Relaxed point defects in Ta2CuAl3 (P63/mmc)

Each is one defect in a periodic cell, named by the atoms that it adds and removes. Nearby atoms may have rearranged, and its site needn't be the most stable one. Unless it was free, the lattice is the bulk crystal's, which may come from another functional.

One Ta vacancy (Al24Cu8Ta15), relaxed in r2SCAN:
47
Lattice="-5.0935 0 7.9385 -5.0935 0 -7.9385 5.0935 -8.8222 0" pbc="T T T"
Al -1.304 -8.095 -5.959
Al -2.568 -5.903 -5.96
Al -3.843 -3.665 -5.957
Al -5.093 -1.496 -5.958
Ta 0 -5.885 -4.497
Ta -2.549 -1.467 -4.497
Cu 0 -8.82 -3.975
Cu -2.55 -4.415 -3.972
Ta -2.534 -7.348 -3.421
Ta -5.093 -2.94 -3.423
Al 0 -7.319 -1.987
Al -3.835 -5.156 -1.984
Al -1.248 -5.156 -1.988
Al 1.248 -5.156 -1.988
Al -2.542 -2.92 -1.983
Al -1.291 -0.75 -1.986
Al -6.392 -0.75 -1.984
Al -3.795 -0.75 -1.984
Ta -2.514 -7.369 -0.546
Ta 2.514 -7.369 -0.546
Ta -5.093 -2.904 -0.547
Ta 0 -2.938 -0.537
Cu -2.525 -4.397 -0.002
Cu 2.525 -4.397 -0.002
Cu -5.093 -0.005 -0.003
Cu 0 -0.023 -0.004
Ta 0 -5.885 0.536
Ta -7.641 -1.471 0.532
Ta -2.546 -1.471 0.532
Al -3.789 -8.095 1.979
Al -1.291 -8.075 1.994
Al 1.291 -8.075 1.994
Al -2.525 -5.903 1.978
Al -1.251 -3.665 1.981
Al -6.361 -3.642 1.987
Al -3.826 -3.642 1.987
Al -5.093 -1.488 1.999
Ta 0 -5.88 3.438
Ta -2.544 -1.467 3.442
Cu 0 -8.816 3.978
Cu -2.544 -4.415 3.966
Ta -2.559 -7.348 4.517
Ta -5.093 -2.951 4.502
Al 0 -7.332 5.952
Al -1.258 -5.156 5.955
Al -2.552 -2.92 5.956
Al -3.802 -0.75 5.952

One Cu vacancy (Al24Cu7Ta16), relaxed in r2SCAN:
47
Lattice="-5.0935 0 7.9385 -5.0935 0 -7.9385 5.0935 -8.8222 0" pbc="T T T"
Al -1.282 -8.084 -6.075
Al -5.093 -1.478 -6.073
Al -2.545 -5.91 -5.946
Al -3.842 -3.659 -5.946
Ta 0 -5.891 -4.518
Ta -2.547 -1.461 -4.5
Cu -2.551 -4.411 -3.969
Cu -5.093 -0.002 -4.026
Ta -2.547 -7.361 -3.438
Ta -5.093 -2.931 -3.445
Al 0 -7.334 -2.009
Al -3.842 -5.163 -1.992
Al -1.254 -5.159 -1.996
Al 1.254 -5.159 -1.996
Al -2.545 -2.913 -1.992
Al -6.389 -0.743 -2.005
Al -3.798 -0.743 -2.005
Al -1.282 -0.738 -1.863
Ta -2.501 -7.33 -0.542
Ta 2.501 -7.33 -0.542
Ta 0 -2.988 -0.54
Ta -5.093 -2.934 -0.527
Cu -2.547 -4.411 0
Cu 2.547 -4.411 0
Cu -5.093 0 0
Ta 0 -5.888 0.527
Ta -5.093 -5.834 0.54
Ta -7.595 -1.493 0.542
Ta -2.592 -1.493 0.542
Al -3.812 -8.084 1.863
Al -1.295 -8.079 2.005
Al 1.295 -8.079 2.005
Al -2.549 -5.91 1.992
Al -6.347 -3.663 1.996
Al -3.84 -3.663 1.996
Al -1.252 -3.659 1.992
Al -5.093 -1.489 2.009
Ta 0 -5.891 3.445
Ta -2.547 -1.461 3.438
Cu 0 -8.82 4.026
Cu -2.542 -4.411 3.969
Ta -2.547 -7.361 4.5
Ta -5.093 -2.932 4.518
Al -1.252 -5.163 5.946
Al -2.549 -2.913 5.946
Al 0 -7.344 6.073
Al -3.812 -0.738 6.075

One Al vacancy (Al23Cu8Ta16), relaxed in r2SCAN:
47
Lattice="-5.0935 0 7.9385 -5.0935 0 -7.9385 5.0935 -8.8222 0" pbc="T T T"
Al -1.29 -8.087 -5.954
Al -2.547 -5.906 -5.954
Al -3.84 -3.653 -5.954
Al -5.095 -1.495 -5.954
Ta -0.042 -5.88 -4.494
Ta -2.547 -1.445 -4.508
Cu 0.017 -8.821 -3.978
Cu -2.547 -4.405 -3.965
Ta -2.547 -7.358 -3.429
Ta -5.094 -2.953 -3.435
Al 0 -7.336 -1.985
Al -3.841 -5.164 -1.975
Al -1.252 -5.164 -1.975
Al 1.252 -5.164 -1.994
Al -2.547 -2.925 -1.97
Al -6.387 -0.75 -1.992
Al -3.8 -0.75 -1.977
Al -1.294 -0.75 -1.977
Ta -2.547 -7.35 -0.555
Ta 2.547 -7.358 -0.54
Ta -5.093 -2.953 -0.534
Ta -0.001 -2.953 -0.534
Cu -5.077 -8.821 0.009
Cu -0.017 -8.821 0.009
Cu -2.547 -4.491 0.016
Ta -5.135 -5.88 0.524
Ta 0.042 -5.88 0.524
Ta -2.547 -1.502 0.546
Ta -7.64 -1.445 0.539
Al 1.29 -8.087 1.985
Al -3.778 -7.872 1.985
Al -1.315 -7.872 1.985
Al -3.826 -3.802 1.985
Al -1.268 -3.802 1.985
Al -6.347 -3.653 1.985
Al -5.092 -1.495 1.985
Ta 0.042 -5.88 3.445
Ta -2.547 -1.502 3.424
Cu -0.017 -8.821 3.96
Cu -2.547 -4.491 3.953
Ta -2.547 -7.35 4.524
Ta -5.093 -2.953 4.504
Al -1.252 -5.164 5.944
Al -2.547 -2.925 5.939
Al -3.8 -0.75 5.946
Al 0 -7.336 5.954
Cu -2.547 -4.405 7.934
